Crystal record: TiNi6Cd (P4/mmm)

TiNi6Cd was modelled from TaNi6In (P4/mmm; itself a constructed crystal) by replacing In by Cd, then replacing Ta by Ti.

Method
The geometry is from r2SCAN (our DFT code, 500 eV cutoff) under symmetry constraints. Single-point runs followed with PBEsol+SOC (VASP). Values from PBEsol (our DFT code) and the machine-learned potential PET-OMat-S follow a separate relaxation.

Computing times, on virtual CPUs of a shared AMD EPYC server
Method | k-points | One run
r2SCAN (our DFT code) | 11×11×5 | 92 s on 1 CPU
PBEsol (our DFT code) | 11×11×5 | 60 s on 1 CPU
PBEsol+SOC (VASP) | 11×11×5 | not given
r2SCAN+rVV10 (our DFT code) | 11×11×5 | 52 s on 1 CPU
PET-OMat-S | n/a | under 1 s on 1 CPU
One run is the wall time to compute the 8-atom cell from scratch, at fixed geometry with those k-points, plus any analysis of its bands, orbitals and charges, which differs between methods.

r2SCAN tends to overstate a metal's moments. The density of states is a broadened average over interpolated bands, and can be 20% or more from the value at the Fermi level itself. The spins were started parallel, and another order may lie lower.

Structure
{"space_group": "P4/mmm (No. 123)", "abc_angstrom": [3.633, 3.633, 7.245], "angles": [90, 90, 90], "sites": [["Ni", "1c", 0.5, 0.5, 0], ["Ni", "1d", 0.5, 0.5, 0.5], ["Ni", "4i", 0, 0.5, 0.2383], ["Cd", "1b", 0, 0, 0.5], ["Ti", "1a", 0, 0, 0]]}

Stability
At 0 K, r2SCAN finds no imaginary vibration at the zone centre.

Properties
Formation energy (eV/atom): r2SCAN gives −0.166, PBEsol gives −0.208, PET-OMat-S gives −0.183
Spin moment per atom (μB): r2SCAN gives 0.17, PBEsol gives 0.13, PBEsol+SOC gives 0.13
Volume per atom (Å³): r2SCAN gives 11.95, PBEsol gives 11.79, PET-OMat-S gives 12.30
Bulk modulus (GPa): PBEsol gives 193, PET-OMat-S gives 165
Density of states at E_F (states/eV per atom): r2SCAN gives 0.68, PBEsol gives 1.01, PBEsol+SOC gives 1.05
Shear modulus (GPa): PBEsol gives 83, PET-OMat-S gives 66

It has no band gap in r2SCAN, and the states at the Fermi level are mainly Ni d. The hybrid HISS in our DFT code has no result, as its electronic state failed the program's own checks.